Relaxed structures: Ia-3 Tm2O3(110) on R3m InSe(0001)

2 cells of Tm2O3(110) on 11 of InSe(0001), with [001] along [41-50]; the film is strained by +4.0% and −2.5% in the plane and −0.8% along its normal. The learned potential PET-MAD placed the film on the substrate, for up to three pairs of terminations. DFT then relaxed up to 6 Å on each side of the interface, with the rest of the substrate held and the rest of the film rigid, and the same atoms of each slab alone.

The interface (66 In, 120 O, 66 Se and 80 Tm atoms), relaxed in r2SCAN+rVV10:
332
Lattice="-2.011 10.4495 0 -14.077 -3.4832 0 0 0 56" pbc="T T F"
Se -14.072 -3.477 6.93
Se -12.061 0.006 6.93
Se -8.039 0.006 6.93
Se -4.017 0.006 6.93
Se -14.072 3.489 6.93
Se -10.05 3.489 6.93
Se -6.028 3.489 6.93
Se -2.006 3.489 6.93
Se -12.061 6.972 6.93
Se -8.039 6.972 6.93
Se -4.017 6.972 6.93
In -14.072 -1.155 8.203
In -10.05 -1.155 8.203
In -6.028 -1.155 8.203
In -12.061 2.328 8.203
In -8.039 2.328 8.203
In -4.017 2.328 8.203
In -14.072 5.812 8.203
In -10.05 5.812 8.203
In -6.028 5.812 8.203
In -2.006 5.812 8.203
In -4.017 9.295 8.203
In -14.077 -1.161 10.998
In -10.055 -1.161 10.998
In -6.033 -1.161 10.998
In -12.066 2.322 10.998
In -8.044 2.322 10.998
In -4.022 2.322 10.998
In -14.077 5.805 10.998
In -10.055 5.805 10.998
In -6.033 5.805 10.998
In -2.011 5.805 10.998
In -4.022 9.288 10.998
Se -12.066 0 12.269
Se -8.044 0 12.269
Se -4.022 0 12.269
Se 0 0 12.269
Se -14.077 3.483 12.269
Se -10.055 3.483 12.269
Se -6.033 3.483 12.269
Se -2.011 3.483 12.269
Se -12.066 6.966 12.269
Se -8.044 6.966 12.269
Se -4.022 6.966 12.269
Se -14.077 -1.161 15.373
Se -10.055 -1.161 15.373
Se -6.033 -1.161 15.373
Se -12.066 2.322 15.373
Se -8.044 2.322 15.373
Se -4.022 2.322 15.373
Se -14.077 5.805 15.373
Se -10.055 5.805 15.373
Se -6.033 5.805 15.373
Se -2.011 5.805 15.373
Se -4.022 9.288 15.373
In -12.066 -2.322 16.642
In -14.077 1.161 16.642
In -10.055 1.161 16.642
In -6.033 1.161 16.642
In -2.011 1.161 16.642
In -12.066 4.644 16.642
In -8.044 4.644 16.642
In -4.022 4.644 16.642
In -10.055 8.127 16.642
In -6.033 8.127 16.642
In -2.011 8.127 16.642
In -12.066 -2.322 19.43
In -14.077 1.161 19.43
In -10.055 1.161 19.43
In -6.033 1.161 19.43
In -2.011 1.161 19.43
In -12.066 4.644 19.43
In -8.044 4.644 19.43
In -4.022 4.644 19.43
In -10.055 8.127 19.43
In -6.033 8.127 19.43
In -2.011 8.127 19.43
Se -14.077 -1.161 20.701
Se -10.055 -1.161 20.701
Se -6.033 -1.161 20.701
Se -12.066 2.322 20.701
Se -8.044 2.322 20.701
Se -4.022 2.322 20.701
Se -14.077 5.805 20.701
Se -10.055 5.805 20.701
Se -6.033 5.805 20.701
Se -2.011 5.805 20.701
Se -4.022 9.288 20.701
Se -12.066 -2.322 23.805
Se -14.077 1.161 23.805
Se -10.055 1.161 23.805
Se -6.033 1.161 23.805
Se -2.011 1.161 23.805
Se -12.066 4.644 23.805
Se -8.044 4.644 23.805
Se -4.022 4.644 23.805
Se -10.055 8.127 23.805
Se -6.033 8.127 23.805
Se -2.011 8.127 23.805
In -12.063 -0.007 25.062
In -8.036 -0.008 25.079
In -4.013 0.008 25.084
In -0.001 0.009 25.089
In -14.081 3.488 25.079
In -10.053 3.487 25.089
In -6.033 3.49 25.079
In -2.009 3.482 25.072
In -12.067 6.964 25.094
In -8.053 6.961 25.059
In -4.026 6.96 25.052
In -8.101 6.859 27.833
In -3.998 6.909 27.82
In -12.053 -0.077 27.86
In -7.971 -0.004 27.879
In -3.987 0.125 27.881
In -0.04 0.054 27.89
In -2.037 3.424 27.876
In -14.02 3.525 27.869
In -10.064 3.51 27.885
In -6.04 3.477 27.876
In -12.111 6.889 27.903
Se -6.072 8.136 28.945
Se -10.026 1.136 29.073
Se -14.056 1.176 29.102
Se -10.065 8.088 29.135
Se -2.052 8.138 29.067
Se -12.072 -2.357 29.21
Se -6.008 1.175 29.183
Se -12.056 4.605 29.231
Se -8.041 4.618 29.205
Se -4.007 4.643 29.18
Se -1.997 1.176 29.268
O -3.972 2.221 31.83
O -11.974 5.781 31.845
O -7.189 0.755 31.863
Tm -12.525 1.097 31.898
O -11.075 2.733 31.868
O -15.109 4.245 31.889
Tm -6.4 8.029 31.911
O -4.965 9.666 31.911
O -14.131 -0.371 32.133
Tm -9.214 1.58 32.12
Tm -2.178 3.314 32.143
O -8.046 6.603 32.113
Tm -10.169 6.842 32.137
Tm -3.098 8.534 32.1
O -10.844 -0.014 32.239
O -4.709 6.916 32.184
Tm -6.036 2.587 32.309
O -8.089 3.384 32.306
Tm -14.043 6.104 32.322
O -2.016 10.355 32.278
O -8.372 -1.992 33.435
Tm -3.635 0.554 33.433
Tm -11.663 4.063 33.44
O -2.325 4.965 33.426
O -13.097 2.157 33.608
O -7.068 9.133 33.592
O -11.835 -2.577 33.69
Tm -13.949 -1.981 33.681
O -5.789 4.379 33.664
Tm -7.906 4.991 33.687
Tm -6.975 -0.254 33.783
Tm -14.993 3.237 33.799
O -2.065 2.107 33.873
O -10.081 5.601 33.869
Tm -10.295 -1.043 34.045
Tm -4.239 5.913 34.033
O -8.872 0.798 34.094
O -5.587 1.495 34.093
O -13.591 4.991 34.111
O -2.814 7.768 34.085
O -3.159 -0.358 35.425
O -11.196 3.127 35.42
O -7.895 3.492 35.426
Tm -1.903 3.764 35.402
O -15.947 6.972 35.425
Tm -9.95 7.248 35.405
O -13.9 -0.531 35.536
O -7.864 6.44 35.54
Tm -5.726 3.171 35.602
Tm -13.772 6.659 35.609
Tm -6.753 8.402 35.649
O -11.022 0.203 35.718
Tm -12.783 1.428 35.655
O -4.986 7.168 35.698
O -6.871 -1.296 35.809
O -14.913 2.181 35.816
O -3.921 4.485 35.771
O -11.965 7.969 35.776
Tm -9.415 1.913 35.868
Tm -3.384 8.878 35.863
O -5.433 1.587 37.099
O -13.476 5.07 37.099
Tm -14.225 -2.037 37.159
O -2.178 2.497 37.152
Tm -8.192 4.929 37.159
O -10.222 5.98 37.152
Tm -10.472 -1.091 37.426
O -8.789 0.415 37.382
Tm -3.436 0.651 37.426
Tm -11.48 4.134 37.426
Tm -4.439 5.875 37.426
O -2.756 7.381 37.382
O -12.16 -2.597 37.472
O -6.127 4.37 37.472
Tm -6.722 -0.145 37.692
O -12.736 2.287 37.699
Tm -14.766 3.338 37.692
O -6.703 9.253 37.699
O -1.441 -0.286 37.753
O -9.485 3.197 37.753
Tm -5.533 2.897 38.995
Tm -13.577 6.38 38.995
O -9.946 -2.403 39.148
O -14.071 -0.921 39.057
O -10.984 0.278 39.091
O -3.913 4.563 39.148
O -8.038 6.046 39.057
O -4.951 7.244 39.091
Tm -2.133 3.346 39.219
Tm -10.177 6.829 39.219
O -7.074 -1.658 39.321
Tm -9.224 1.617 39.264
O -1.041 5.309 39.321
Tm -3.191 8.583 39.264
O -7.03 1.313 39.439
O -3.738 1.691 39.39
O -15.074 4.797 39.439
O -11.782 5.174 39.39
Tm -12.988 0.994 39.484
Tm -6.955 7.96 39.484
O -1.323 -0.225 40.738
O -9.367 3.258 40.738
Tm -10.664 -1.179 40.828
O -6.051 3.934 40.849
Tm -4.631 5.787 40.828
O -14.095 7.417 40.849
O -4.802 -0.799 40.933
O -12.846 2.684 40.933
Tm -13.99 -1.962 41.061
Tm -6.955 -0.219 41.061
Tm -14.999 3.265 41.061
Tm -7.957 5.004 41.061
O -9.109 0.36 41.189
O -3.076 7.326 41.189
Tm -3.241 0.739 41.293
O -1.821 2.592 41.274
Tm -11.285 4.222 41.293
O -9.865 6.075 41.274
O -12.583 -0.214 41.383
O -6.55 6.752 41.383
Tm -8.964 2.05 42.638
Tm -2.931 9.016 42.638
O -10.171 -2.133 42.733
O -14.924 1.731 42.683
O -4.138 4.834 42.733
O -8.891 8.697 42.683
O -6.835 1.217 42.803
O -14.879 4.7 42.803
Tm -12.728 1.427 42.857
Tm -5.742 3.178 42.904
Tm -13.786 6.661 42.904
Tm -6.695 8.394 42.857
O -2.924 -0.719 43.031
O -3.961 1.96 42.973
O -10.967 2.765 43.031
O -12.005 5.444 42.973
O -13.914 -3.003 43.065
Tm -2.343 3.629 43.126
O -7.881 3.964 43.065
Tm -10.387 7.112 43.126
O -12.487 -0.168 44.429
O -6.454 6.798 44.429
Tm -7.183 -0.272 44.512
O -9.194 0.787 44.512
Tm -15.227 3.211 44.512
O -3.161 7.754 44.512
O -1.753 2.169 44.745
O -9.797 5.652 44.745
Tm -10.462 -1.1 44.754
O -5.112 -0.856 44.802
Tm -3.439 0.672 44.769
O -13.156 2.627 44.802
Tm -11.483 4.155 44.769
Tm -4.429 5.866 44.754
Tm -13.748 -1.909 45.023
Tm -7.715 5.057 45.023
O -8.453 -2.041 45.119
O -5.696 3.997 45.068
O -2.42 4.925 45.119
O -13.74 7.48 45.068
Tm -12.564 1.197 46.406
Tm -6.531 8.163 46.406
O -2.9 -0.637 46.501
O -7.026 0.838 46.478
O -3.927 2.004 46.547
O -10.944 2.846 46.501
O -15.07 4.321 46.478
O -11.971 5.488 46.547
Tm -9.152 1.628 46.66
Tm -3.119 8.595 46.66
O -14.045 -3.359 46.819
O -10.751 -0.083 46.753
Tm -2.169 3.366 46.77
O -8.011 3.607 46.819
Tm -10.213 6.85 46.77
O -4.718 6.883 46.753
O -14.038 -0.464 46.865
O -8.005 6.503 46.865
Tm -5.885 2.808 47.097
Tm -13.929 6.291 47.097
O -8.407 -1.923 48.177
O -2.374 5.043 48.177
Tm -3.675 0.563 48.252
O -13.085 2.197 48.261
Tm -11.719 4.046 48.252
O -7.052 9.163 48.261
Tm -13.985 -1.917 48.413
Tm -6.924 -0.167 48.438
Tm -14.968 3.316 48.438
Tm -7.952 5.049 48.413
O -11.856 -2.383 48.542
O -5.823 4.583 48.542
Tm -10.194 -0.948 48.618
O -1.98 1.85 48.645
O -10.024 5.333 48.645
Tm -4.16 6.018 48.618
O -8.947 0.842 48.73
O -2.914 7.809 48.73
O -5.548 1.461 48.808
O -13.592 4.944 48.808

The strained slab of Ia-3 Tm2O3(110) alone (120 O and 80 Tm atoms), relaxed in r2SCAN+rVV10:
200
Lattice="-2.011 10.4495 0 -14.077 -3.4832 0 0 0 30.24" pbc="T T F"
O -7.145 0.76 6.768
Tm -12.471 1.084 6.825
O -3.953 2.246 6.76
O -11.041 2.696 6.793
O -15.189 4.244 6.768
O -11.997 5.729 6.76
Tm -6.438 8.051 6.825
O -5.008 9.662 6.793
O -14.116 -0.35 6.995
Tm -9.165 1.577 7.034
O -8.083 6.617 6.995
Tm -3.132 8.543 7.034
O -10.791 -0.034 7.122
Tm -2.165 3.309 7.071
Tm -10.209 6.793 7.071
O -4.758 6.932 7.122
Tm -6.018 2.583 7.215
O -8.069 3.381 7.234
Tm -14.062 6.066 7.215
O -2.037 10.347 7.234
O -8.367 -2.003 8.341
Tm -3.623 0.564 8.331
Tm -11.667 4.047 8.332
O -2.334 4.964 8.341
O -13.093 2.15 8.511
O -7.06 9.116 8.511
O -11.82 -2.586 8.583
Tm -13.93 -1.975 8.591
O -5.787 4.38 8.583
Tm -7.897 4.992 8.591
Tm -6.963 -0.255 8.685
Tm -15.006 3.228 8.685
O -2.041 2.106 8.789
O -10.085 5.589 8.789
Tm -10.281 -1.052 8.953
O -8.855 0.798 9.003
O -5.571 1.489 9.008
O -13.615 4.972 9.008
Tm -4.248 5.914 8.953
O -2.822 7.765 9.003
O -3.152 -0.358 10.334
O -11.196 3.126 10.334
O -7.892 3.497 10.339
Tm -1.897 3.769 10.321
O -15.936 6.98 10.339
Tm -9.941 7.252 10.321
O -13.894 -0.523 10.452
Tm -5.723 3.17 10.514
O -7.861 6.443 10.452
Tm -13.767 6.653 10.514
O -11.014 0.204 10.623
Tm -12.778 1.436 10.568
O -4.981 7.171 10.623
Tm -6.745 8.402 10.568
O -6.864 -1.294 10.722
O -14.909 2.189 10.722
O -3.918 4.484 10.688
O -11.962 7.968 10.688
Tm -9.41 1.916 10.778
Tm -3.377 8.882 10.778
O -5.427 1.589 12.017
O -13.471 5.073 12.017
Tm -14.219 -2.034 12.078
O -2.172 2.499 12.071
Tm -8.186 4.932 12.078
O -10.216 5.983 12.071
Tm -10.466 -1.089 12.345
O -8.783 0.417 12.3
Tm -3.43 0.653 12.344
Tm -11.474 4.137 12.344
Tm -4.434 5.878 12.345
O -2.75 7.384 12.3
O -12.154 -2.594 12.39
O -6.121 4.372 12.39
Tm -6.716 -0.143 12.611
O -12.731 2.29 12.617
Tm -14.76 3.341 12.611
O -6.698 9.256 12.617
O -1.435 -0.283 12.671
O -9.479 3.2 12.671
Tm -5.527 2.899 13.914
Tm -13.571 6.383 13.914
O -14.065 -0.918 13.976
O -10.978 0.281 14.009
O -8.032 6.048 13.976
O -4.945 7.247 14.009
O -9.94 -2.401 14.067
Tm -2.127 3.349 14.137
O -3.907 4.566 14.067
Tm -10.171 6.832 14.137
O -7.068 -1.655 14.24
Tm -9.218 1.62 14.183
O -1.035 5.311 14.24
Tm -3.185 8.586 14.183
O -3.732 1.694 14.309
O -11.776 5.177 14.309
Tm -12.982 0.996 14.402
O -7.024 1.316 14.358
O -15.068 4.799 14.358
Tm -6.949 7.963 14.402
Tm -10.658 -1.177 15.746
O -1.317 -0.223 15.656
O -9.361 3.26 15.656
Tm -4.625 5.79 15.746
O -6.045 3.937 15.768
O -14.089 7.42 15.768
O -4.796 -0.796 15.852
O -12.84 2.687 15.852
Tm -13.985 -1.96 15.979
Tm -6.949 -0.216 15.98
Tm -14.993 3.267 15.98
Tm -7.952 5.007 15.979
O -9.104 0.363 16.108
O -3.071 7.329 16.108
Tm -3.235 0.742 16.212
O -1.815 2.594 16.192
Tm -11.279 4.225 16.212
O -9.859 6.077 16.192
O -12.577 -0.212 16.302
O -6.544 6.755 16.302
O -14.918 1.734 17.602
Tm -8.958 2.052 17.557
O -8.885 8.7 17.602
Tm -2.925 9.018 17.557
O -10.165 -2.13 17.651
O -6.829 1.22 17.721
O -14.873 4.703 17.721
O -4.132 4.836 17.651
Tm -12.722 1.43 17.776
Tm -5.736 3.181 17.822
Tm -13.78 6.664 17.822
Tm -6.689 8.396 17.776
O -2.918 -0.716 17.95
O -3.955 1.963 17.892
O -10.962 2.767 17.95
O -11.999 5.446 17.892
O -13.908 -3 17.983
Tm -2.337 3.631 18.045
O -7.875 3.966 17.983
Tm -10.381 7.114 18.045
O -12.481 -0.165 19.348
O -6.448 6.801 19.348
Tm -7.177 -0.269 19.43
O -9.188 0.79 19.431
Tm -15.221 3.214 19.43
O -3.155 7.756 19.431
Tm -10.456 -1.097 19.673
O -5.106 -0.853 19.721
Tm -3.433 0.675 19.687
O -1.747 2.172 19.663
O -13.15 2.63 19.721
Tm -11.477 4.158 19.687
O -9.791 5.655 19.663
Tm -4.423 5.869 19.673
Tm -13.742 -1.907 19.942
Tm -7.709 5.06 19.942
O -8.447 -2.038 20.038
O -5.69 3.999 19.987
O -2.414 4.928 20.038
O -13.734 7.483 19.987
Tm -12.558 1.2 21.325
Tm -6.525 8.166 21.325
O -2.894 -0.634 21.42
O -7.02 0.841 21.396
O -10.938 2.849 21.42
O -15.064 4.324 21.396
O -3.921 2.007 21.465
O -11.965 5.49 21.465
Tm -9.146 1.631 21.578
Tm -3.113 8.597 21.578
O -14.039 -3.357 21.738
O -10.745 -0.08 21.671
Tm -2.163 3.369 21.689
O -8.006 3.61 21.738
Tm -10.207 6.852 21.689
O -4.712 6.886 21.671
O -14.033 -0.461 21.783
O -8 6.505 21.783
Tm -5.88 2.811 22.016
Tm -13.924 6.294 22.016
O -8.401 -1.92 23.096
O -2.368 5.046 23.096
Tm -3.669 0.566 23.171
O -13.079 2.199 23.18
Tm -11.713 4.049 23.171
O -7.046 9.166 23.18
Tm -13.979 -1.915 23.332
Tm -7.947 5.052 23.332
Tm -6.918 -0.164 23.356
Tm -14.962 3.319 23.356
O -11.851 -2.38 23.461
Tm -10.188 -0.945 23.536
O -5.818 4.586 23.461
Tm -4.155 6.021 23.536
O -8.941 0.845 23.649
O -1.974 1.852 23.564
O -10.018 5.335 23.564
O -2.908 7.812 23.649
O -5.542 1.464 23.726
O -13.586 4.947 23.726

The interface (66 In, 120 O, 66 Se and 80 Tm atoms), relaxed in r2SCAN+rVV10:
332
Lattice="-2.011 10.4495 0 -14.077 -3.4832 0 0 0 56" pbc="T T F"
Se -14.072 -3.477 6.957
Se -12.061 0.006 6.957
Se -8.039 0.006 6.957
Se -4.017 0.006 6.957
Se -14.072 3.489 6.957
Se -10.05 3.489 6.957
Se -6.028 3.489 6.957
Se -2.006 3.489 6.957
Se -12.061 6.972 6.957
Se -8.039 6.972 6.957
Se -4.017 6.972 6.957
In -14.072 -1.155 8.23
In -10.05 -1.155 8.23
In -6.028 -1.155 8.23
In -12.061 2.328 8.23
In -8.039 2.328 8.23
In -4.017 2.328 8.23
In -14.072 5.812 8.23
In -10.05 5.812 8.23
In -6.028 5.812 8.23
In -2.006 5.812 8.23
In -4.017 9.295 8.23
In -14.077 -1.161 11.025
In -10.055 -1.161 11.025
In -6.033 -1.161 11.025
In -12.066 2.322 11.025
In -8.044 2.322 11.025
In -4.022 2.322 11.025
In -14.077 5.805 11.025
In -10.055 5.805 11.025
In -6.033 5.805 11.025
In -2.011 5.805 11.025
In -4.022 9.288 11.025
Se -12.066 0 12.296
Se -8.044 0 12.296
Se -4.022 0 12.296
Se 0 0 12.296
Se -14.077 3.483 12.296
Se -10.055 3.483 12.296
Se -6.033 3.483 12.296
Se -2.011 3.483 12.296
Se -12.066 6.966 12.296
Se -8.044 6.966 12.296
Se -4.022 6.966 12.296
Se -14.077 -1.161 15.4
Se -10.055 -1.161 15.4
Se -6.033 -1.161 15.4
Se -12.066 2.322 15.4
Se -8.044 2.322 15.4
Se -4.022 2.322 15.4
Se -14.077 5.805 15.4
Se -10.055 5.805 15.4
Se -6.033 5.805 15.4
Se -2.011 5.805 15.4
Se -4.022 9.288 15.4
In -12.066 -2.322 16.67
In -14.077 1.161 16.67
In -10.055 1.161 16.67
In -6.033 1.161 16.67
In -2.011 1.161 16.67
In -12.066 4.644 16.67
In -8.044 4.644 16.67
In -4.022 4.644 16.67
In -10.055 8.127 16.67
In -6.033 8.127 16.67
In -2.011 8.127 16.67
In -12.066 -2.322 19.458
In -14.077 1.161 19.458
In -10.055 1.161 19.458
In -6.033 1.161 19.458
In -2.011 1.161 19.458
In -12.066 4.644 19.458
In -8.044 4.644 19.458
In -4.022 4.644 19.458
In -10.055 8.127 19.458
In -6.033 8.127 19.458
In -2.011 8.127 19.458
Se -14.077 -1.161 20.729
Se -10.055 -1.161 20.729
Se -6.033 -1.161 20.729
Se -12.066 2.322 20.729
Se -8.044 2.322 20.729
Se -4.022 2.322 20.729
Se -14.077 5.805 20.729
Se -10.055 5.805 20.729
Se -6.033 5.805 20.729
Se -2.011 5.805 20.729
Se -4.022 9.288 20.729
Se -12.066 -2.322 23.833
Se -14.077 1.161 23.833
Se -10.055 1.161 23.833
Se -6.033 1.161 23.833
Se -2.011 1.161 23.833
Se -12.066 4.644 23.833
Se -8.044 4.644 23.833
Se -4.022 4.644 23.833
Se -10.055 8.127 23.833
Se -6.033 8.127 23.833
Se -2.011 8.127 23.833
In -12.066 -0.003 25.101
In -8.047 0.003 25.147
In -4.026 0.008 25.114
In -14.076 3.486 25.114
In -10.052 3.482 25.081
In -6.031 3.483 25.098
In -2.002 3.474 25.098
In -12.071 6.97 25.075
In -8.044 6.964 25.1
In -4.018 6.968 25.117
In -2.019 10.446 25.091
In -12.062 6.924 27.834
In -12.067 -0.027 27.892
In -4.07 0.026 27.921
In -6.022 3.425 27.89
In -2.01 3.448 27.895
In -14.092 3.505 27.911
In -10.068 3.465 27.859
In -8.06 6.943 27.902
In -3.954 6.955 27.925
In -2.041 10.328 27.856
In -8.023 0.03 27.984
Se -12.111 -2.393 29.092
Se -14.066 1.148 29.132
Se -10.092 8.097 29.147
Se -1.999 1.105 29.184
Se -10.098 1.163 29.187
Se -8.038 4.613 29.176
Se -3.999 4.605 29.156
Se -12.04 4.651 29.157
Se -6.03 8.125 29.151
Se -6.039 1.179 29.279
Se -1.988 8.093 29.264
O -7.815 -0.657 31.773
O -4.569 0.272 31.847
O -1.841 6.285 31.757
O -12.654 3.704 31.88
Tm -4.697 9.703 31.948
O -8.647 2.305 32.046
Tm -10.77 2.67 31.969
O -5.224 4.88 32.039
O -2.577 9.298 32.017
O -11.172 -2.104 32.07
Tm -14 1.936 32.204
Tm -6.954 3.674 32.189
Tm -14.931 7.156 32.192
Tm -7.908 8.939 32.211
O -11.932 1.028 32.427
O -1.157 3.642 32.428
Tm -3.118 4.666 32.366
Tm -11.089 8.163 32.391
O -9.124 7.146 32.466
O -5.834 8.057 32.478
Tm -8.01 0.721 33.471
Tm -1.998 7.678 33.462
O -13.466 -1.958 33.673
O -2.495 0.355 33.723
O -6.411 2.37 33.736
O -10.553 3.82 33.725
O -7.449 4.997 33.695
O -14.452 5.85 33.742
Tm -11.649 -0.638 33.775
Tm -5.641 6.339 33.774
Tm -4.596 1.161 33.851
Tm -12.649 4.627 33.858
O -9.462 -0.917 34.03
O -6.204 -0.481 34.043
O -3.488 3.09 33.986
O -3.461 6.043 34.013
O -11.519 6.563 33.983
Tm -1.4 2.314 34.095
O -14.289 2.998 34.05
Tm -9.445 5.79 34.109
O -11.843 1.003 35.348
O -8.538 1.702 35.441
O -5.816 7.968 35.362
O -2.509 8.664 35.434
Tm -7.149 3.568 35.48
Tm -15.195 7.051 35.479
O -1.256 3.951 35.583
O -9.301 7.435 35.589
Tm -10.444 2.759 35.7
Tm -3.413 4.527 35.693
Tm -11.455 8.005 35.698
Tm -4.415 9.724 35.696
O -11.594 -1.865 35.775
O -5.563 5.104 35.777
O -4.298 0.362 35.909
Tm -13.752 1.986 35.924
O -12.347 3.838 35.911
Tm -7.716 8.952 35.926
O -0.981 1.046 36.004
O -9.03 4.528 36.008
Tm -11.464 -0.182 37.257
O -3.348 2.982 37.302
O -11.392 6.465 37.302
Tm -5.431 6.784 37.257
O -9.335 -1.015 37.422
O -6.638 2.602 37.352
O -3.302 5.952 37.422
O -14.682 6.085 37.352
Tm -8.243 0.946 37.523
Tm -1.151 2.679 37.476
Tm -9.195 6.162 37.476
Tm -2.21 7.912 37.523
O -6.461 -0.271 37.592
O -14.505 3.212 37.592
O -13.468 0.533 37.65
Tm -4.844 1.397 37.745
O -10.381 1.732 37.684
Tm -12.888 4.88 37.745
O -7.435 7.499 37.65
O -4.348 8.698 37.684
O -11.717 -1.477 39.042
O -0.894 1.097 38.988
Tm -3.654 4.439 39.049
O -8.938 4.58 38.988
O -5.684 5.49 39.042
Tm -11.698 7.922 39.049
O -4.251 -0.076 39.271
Tm -13.978 1.902 39.315
O -12.295 3.408 39.271
Tm -6.942 3.644 39.315
Tm -14.986 7.127 39.315
Tm -7.945 8.868 39.315
O -1.589 3.879 39.361
O -9.633 7.363 39.361
O -8.198 1.797 39.588
O -4.947 2.707 39.642
Tm -10.228 2.848 39.582
O -12.991 6.19 39.642
O -2.165 8.763 39.588
Tm -4.195 9.814 39.582
O -9.533 -1.411 40.947
Tm -0.995 2.406 40.885
O -3.5 5.556 40.947
Tm -9.039 5.89 40.885
O -6.446 -0.212 40.98
O -13.452 0.59 41.038
O -14.49 3.271 40.98
O -7.419 7.556 41.038
Tm -11.672 -0.627 41.108
Tm -5.639 6.339 41.108
Tm -4.686 1.127 41.154
O -10.58 1.335 41.21
Tm -12.73 4.61 41.154
O -4.547 8.302 41.21
O -13.277 -2.282 41.28
O -2.492 0.823 41.329
O -10.536 4.306 41.329
O -7.244 4.684 41.28
Tm -8.45 0.504 41.373
Tm -2.417 7.47 41.373
O -4.829 2.768 42.627
O -12.873 6.251 42.627
Tm -14.17 1.814 42.717
O -1.513 3.444 42.739
O -9.557 6.927 42.739
Tm -8.137 8.78 42.717
O -8.308 2.194 42.823
O -2.275 9.161 42.823
Tm -10.461 2.774 42.951
Tm -3.419 4.514 42.95
Tm -11.463 7.997 42.95
Tm -4.428 9.741 42.951
O -4.571 -0.13 43.079
O -12.615 3.353 43.079
O -11.36 -1.382 43.163
Tm -6.747 3.732 43.183
O -5.327 5.585 43.163
Tm -14.791 7.215 43.183
O -8.045 -0.705 43.273
O -2.012 6.262 43.273
O -10.391 1.235 44.628
Tm -4.436 1.572 44.599
Tm -12.479 5.055 44.599
O -4.358 8.201 44.628
O -2.308 0.723 44.738
O -13.67 0.865 44.697
O -10.352 4.206 44.738
O -7.637 7.832 44.697
Tm -8.186 0.915 44.829
Tm -2.153 7.881 44.829
Tm -1.209 2.692 44.852
Tm -9.253 6.176 44.852
O -13.486 -2.032 44.961
O -6.447 2.292 45.015
O -7.453 4.935 44.961
O -14.491 5.775 45.015
Tm -11.885 -0.383 45.073
O -3.336 3.516 45.057
Tm -5.852 6.584 45.073
O -11.38 7 45.057
O -7.91 -0.668 46.421
O -4.65 0.263 46.409
Tm -10.657 2.699 46.424
O -12.694 3.747 46.409
O -1.877 6.299 46.421
Tm -4.624 9.665 46.424
O -11.308 -1.814 46.73
O -5.275 5.152 46.73
Tm -13.959 1.874 46.751
O -8.624 2.064 46.76
Tm -7.926 8.84 46.751
O -2.591 9.03 46.76
Tm -6.968 3.599 46.862
Tm -15.012 7.082 46.862
O -1.152 3.455 47.005
O -9.196 6.938 47.005
O -11.946 0.946 47.08
Tm -3.204 4.534 47.133
O -5.913 7.913 47.08
Tm -11.248 8.017 47.133
O -2.45 0.332 48.33
Tm -7.932 0.559 48.293
O -10.494 3.815 48.33
Tm -1.899 7.525 48.293
O -6.416 2.185 48.38
O -14.46 5.668 48.38
Tm -11.675 -0.622 48.496
Tm -4.631 1.054 48.47
Tm -12.675 4.537 48.47
Tm -5.642 6.345 48.496
O -13.425 -1.865 48.607
O -3.435 2.969 48.638
O -7.392 5.101 48.607
O -11.479 6.452 48.638
O -6.105 -0.619 48.71
Tm -1.444 2.126 48.709
O -14.149 2.865 48.71
Tm -9.488 5.61 48.709
O -9.594 -0.776 48.791
O -3.561 6.191 48.791
